Relaxed structures: BaCaGeS4

In BaCaGeS4, one S atom in 16 (site 1 of 3) was replaced by N, Cl or Br. All runs used one cell of 28 atoms, in which the atoms and the lattice relaxed.

BaCaGeS4 (P21/m), relaxed in HSE06:
{"group": "P2_1/m", "cell": {"a": 6.683, "b": 6.771, "c": 8.377, "beta": 107.58}, "sites": [["Ba", "2e", 0.2376, 0.75, 0.4341], ["Ca", "2e", 0.2722, 0.75, 0.9461], ["Ge", "2e", 0.272, 0.25, 0.1811], ["S", "2e", 0.0727, 0.25, 0.9217], ["S", "2e", 0.0825, 0.25, 0.3567], ["S", "4f", 0.4929, 0.5015, 0.2317]]}

N substituting for S (site 1 of 3) in BaCaGeS4 (P21/m), 1 in 16, spin-polarized, relaxed in HSE06:
28
Lattice="4.1561 0 7.9553 -6.6068 6.8351 -0.0422 -6.6068 -6.8351 -0.0422" pbc="T T T"
Ca -8.547 -1.866 0.342
Ca -1.941 -1.551 0.385
S -7.427 -5.126 0.626
S -7.184 1.709 0.553
Ge -5.265 -1.729 1.382
Ge -5.265 5.147 1.382
S -3.871 -3.386 1.836
S -10.478 -0.031 1.794
S -4.004 0.038 1.772
S -4.004 3.38 1.772
S -6.983 -1.723 2.775
S -0.376 -1.694 2.818
Ba -6.051 -5.126 3.375
Ba -6.51 1.709 3.54
Ba -3.01 -1.459 4.421
Ba -3.01 4.876 4.421
S -2.102 1.709 5.086
N -8.578 1.709 5.446
S -4.967 -3.439 5.935
S 1.64 0.022 5.977
S -5.18 0.009 6.101
S -5.18 3.409 6.101
Ge -3.577 -5.126 6.386
Ge -3.826 1.709 6.497
S -1.755 -1.878 7.253
S -1.755 5.295 7.253
Ca -7.192 1.709 7.489
Ca -0.408 1.709 7.473

N substituting for S (site 1 of 3) in BaCaGeS4 (P21/m), 1 in 16, spin-polarized, relaxed in PBEsol:
28
Lattice="4.0703 0 7.8654 -6.5122 6.6493 -0.0199 -6.5122 -6.6493 -0.0199" pbc="T T T"
Ca -8.421 -1.849 0.389
Ca -1.909 -1.475 0.409
S -7.369 -4.987 0.646
S -7.062 1.662 0.585
Ge -5.165 -1.7 1.407
Ge -5.165 5.024 1.407
S -3.752 -3.348 1.836
S -10.264 0.024 1.816
S -3.925 0.082 1.792
S -3.925 3.243 1.792
S -6.879 -1.717 2.811
S -0.367 -1.607 2.831
Ba -5.99 -4.987 3.35
Ba -6.461 1.662 3.557
Ba -2.981 -1.476 4.394
Ba -2.981 4.8 4.394
S -2.092 1.662 5.009
N -8.467 1.662 5.38
S -4.992 -3.309 5.885
S 1.521 -0.015 5.905
S -5.164 -0.044 6.055
S -5.164 3.369 6.055
Ge -3.542 -4.987 6.285
Ge -3.807 1.662 6.436
S -1.744 -1.875 7.174
S -1.744 5.199 7.174
Ca -7.139 1.662 7.406
Ca -0.411 1.662 7.378

N substituting for S (site 1 of 3) in BaCaGeS4 (P21/m), 1 in 16, spin-polarized, relaxed in r2SCAN:
28
Lattice="4.121 0 7.9618 -6.5812 6.8119 -0.0264 -6.5812 -6.8119 -0.0264" pbc="T T T"
Ca -8.512 -1.858 0.367
Ca -1.931 -1.548 0.394
S -7.409 -5.109 0.639
S -7.175 1.703 0.562
Ge -5.225 -1.729 1.406
Ge -5.225 5.135 1.406
S -3.831 -3.391 1.845
S -10.413 -0.015 1.818
S -3.977 0.047 1.792
S -3.977 3.359 1.792
S -6.941 -1.734 2.806
S -0.36 -1.672 2.832
Ba -6.048 -5.109 3.393
Ba -6.491 1.703 3.554
Ba -3.003 -1.482 4.444
Ba -3.003 4.888 4.444
S -2.12 1.703 5.093
N -8.583 1.703 5.468
S -4.994 -3.417 5.968
S 1.587 0.011 5.995
S -5.194 -0.003 6.12
S -5.194 3.409 6.12
Ge -3.6 -5.109 6.403
Ge -3.844 1.703 6.507
S -1.75 -1.868 7.279
S -1.75 5.273 7.279
Ca -7.187 1.703 7.511
Ca -0.428 1.703 7.487

Cl substituting for S (site 1 of 3) in BaCaGeS4 (P21/m), 1 in 16, spin-polarized, relaxed in HSE06:
28
Lattice="4.1167 0 7.9729 -6.738 6.7764 0.058 -6.738 -6.7764 0.058" pbc="T T T"
Ca -8.723 -1.722 0.515
Ca -1.985 -1.666 0.457
S -7.317 1.694 0.672
S -7.654 -5.082 0.926
Ge -5.391 -1.769 1.487
Ge -5.391 5.158 1.487
S -4.023 -0.051 1.786
S -4.023 3.44 1.786
S -4.022 -3.437 1.936
S -10.76 0.048 1.994
S -7.08 -1.666 2.909
S -0.342 -1.722 2.851
Ba -6.05 1.694 3.485
Ba -6.257 -5.082 3.586
Ba -3.087 -1.663 4.552
Ba -3.087 5.051 4.552
Cl -8.63 1.694 4.911
S -2.306 1.694 5.148
S -5.41 -3.358 6.211
S -5.311 -0.015 6.232
S 1.328 -0.03 6.153
S -5.311 3.403 6.232
Ge -3.98 1.694 6.62
Ge -4.1 -5.082 6.773
S -1.976 -2.021 7.4
S -1.976 5.409 7.4
Ca -0.617 1.694 7.538
Ca -7.548 1.694 7.642

Cl substituting for S (site 1 of 3) in BaCaGeS4 (P21/m), 1 in 16, spin-polarized, relaxed in PBEsol:
28
Lattice="4.0236 0 7.8862 -6.5992 6.639 0.0644 -6.5992 -6.639 0.0644" pbc="T T T"
Ca -8.534 -1.678 0.531
Ca -1.935 -1.642 0.467
S -7.184 1.66 0.693
S -7.546 -4.979 0.991
Ge -5.256 -1.726 1.483
Ge -5.256 5.046 1.483
S -3.891 -0.002 1.775
S -3.891 3.321 1.775
S -3.88 -3.398 1.916
S -10.479 0.079 1.981
S -0.327 -1.692 2.874
S -6.926 -1.628 2.938
Ba -5.939 1.66 3.466
Ba -6.095 -4.979 3.572
Ba -3.044 -1.621 4.495
Ba -3.044 4.94 4.495
Cl -8.557 1.66 4.811
S -2.274 1.66 5.053
S -5.31 -3.257 6.141
S 1.289 -0.063 6.077
S -5.281 -0.05 6.163
S -5.281 3.369 6.163
Ge -3.941 1.66 6.545
Ge -3.983 -4.979 6.715
S -1.934 -1.997 7.3
S -1.934 5.316 7.3
Ca -0.605 1.66 7.442
Ca -7.41 1.66 7.565

Cl substituting for S (site 1 of 3) in BaCaGeS4 (P21/m), 1 in 16, spin-polarized, relaxed in r2SCAN:
28
Lattice="4.0806 0 7.9823 -6.6996 6.7588 0.0687 -6.6996 -6.7588 0.0687" pbc="T T T"
Ca -8.669 -1.693 0.532
Ca -1.969 -1.686 0.463
S -7.307 1.69 0.687
S -7.606 -5.069 0.938
Ge -5.341 -1.756 1.502
Ge -5.341 5.136 1.502
S -3.973 -0.038 1.798
S -3.973 3.417 1.798
S -3.98 -3.437 1.933
S -10.68 0.058 2.002
S -7.023 -1.66 2.94
S -0.323 -1.719 2.871
Ba -6.013 1.69 3.504
Ba -6.225 -5.069 3.611
Ba -3.075 -1.676 4.563
Ba -3.075 5.056 4.563
Cl -8.627 1.69 4.903
S -2.322 1.69 5.154
S -5.405 -3.339 6.245
S 1.294 -0.041 6.176
S -5.325 -0.023 6.252
S -5.325 3.403 6.252
Ge -3.994 1.69 6.635
Ge -4.099 -5.069 6.799
S -1.965 -1.976 7.419
S -1.965 5.356 7.419
Ca -0.637 1.69 7.555
Ca -7.516 1.69 7.659

Br substituting for S (site 1 of 3) in BaCaGeS4 (P21/m), 1 in 16, spin-polarized, relaxed in HSE06:
28
Lattice="4.1017 0 7.9933 -6.737 6.7894 0.0701 -6.737 -6.7894 0.0701" pbc="T T T"
Ca -8.72 -1.706 0.533
Ca -1.983 -1.688 0.463
S -7.304 1.697 0.677
S -7.675 -5.092 1.017
Ge -5.396 -1.773 1.493
Ge -5.396 5.168 1.493
S -4.018 -0.059 1.778
S -4.018 3.454 1.778
S -4.026 -3.437 1.947
S -10.763 0.043 2.017
S -0.334 -1.746 2.859
S -7.071 -1.649 2.929
Ba -5.99 1.697 3.491
Ba -6.216 -5.092 3.642
Ba -3.101 -1.648 4.567
Ba -3.101 5.043 4.567
Br -8.789 1.697 4.786
S -2.319 1.697 5.166
S 1.34 -0.022 6.201
S -5.397 -3.373 6.271
S -5.326 -0.011 6.261
S -5.326 3.406 6.261
Ge -3.991 1.697 6.648
Ge -4.092 -5.092 6.873
S -2.002 -2.054 7.43
S -2.002 5.449 7.43
Ca -0.619 1.697 7.56
Ca -7.578 1.697 7.735

Br substituting for S (site 1 of 3) in BaCaGeS4 (P21/m), 1 in 16, spin-polarized, relaxed in PBEsol:
28
Lattice="4.015 0 7.9053 -6.5983 6.6549 0.0713 -6.5983 -6.6549 0.0713" pbc="T T T"
Ca -8.53 -1.659 0.545
Ca -1.932 -1.668 0.473
S -7.182 1.664 0.704
S -7.528 -4.991 1.051
Ge -5.26 -1.725 1.48
Ge -5.26 5.052 1.48
S -3.88 -0.008 1.764
S -3.88 3.335 1.764
S -3.885 -3.395 1.919
S -10.483 0.068 1.991
S -0.313 -1.718 2.884
S -6.911 -1.61 2.955
Ba -5.87 1.664 3.47
Ba -6.054 -4.991 3.617
Ba -3.064 -1.604 4.505
Ba -3.064 4.931 4.505
Br -8.693 1.664 4.685
S -2.294 1.664 5.066
S 1.298 -0.056 6.125
S -5.3 -3.272 6.196
S -5.297 -0.043 6.192
S -5.297 3.371 6.192
Ge -3.951 1.664 6.576
Ge -3.977 -4.991 6.793
S -1.953 -2.002 7.319
S -1.953 5.329 7.319
Ca -0.613 1.664 7.459
Ca -7.42 1.664 7.642

Br substituting for S (site 1 of 3) in BaCaGeS4 (P21/m), 1 in 16, spin-polarized, relaxed in r2SCAN:
28
Lattice="4.0672 0 8.0059 -6.6939 6.7773 0.0772 -6.6939 -6.7773 0.0772" pbc="T T T"
Ca -8.662 -1.679 0.547
Ca -1.968 -1.71 0.47
S -7.295 1.694 0.695
S -7.598 -5.083 1.015
Ge -5.342 -1.759 1.502
Ge -5.342 5.147 1.502
S -3.963 -0.044 1.79
S -3.963 3.433 1.79
S -3.979 -3.436 1.934
S -10.673 0.048 2.011
S -0.311 -1.737 2.882
S -7.005 -1.652 2.96
Ba -5.946 1.694 3.509
Ba -6.173 -5.083 3.662
Ba -3.092 -1.652 4.577
Ba -3.092 5.041 4.577
Br -8.771 1.694 4.778
S -2.338 1.694 5.173
S 1.309 -0.032 6.225
S -5.385 -3.357 6.302
S -5.34 -0.016 6.284
S -5.34 3.405 6.284
Ge -4.003 1.694 6.669
Ge -4.08 -5.083 6.891
S -1.986 -1.988 7.446
S -1.986 5.376 7.446
Ca -0.64 1.694 7.577
Ca -7.526 1.694 7.745
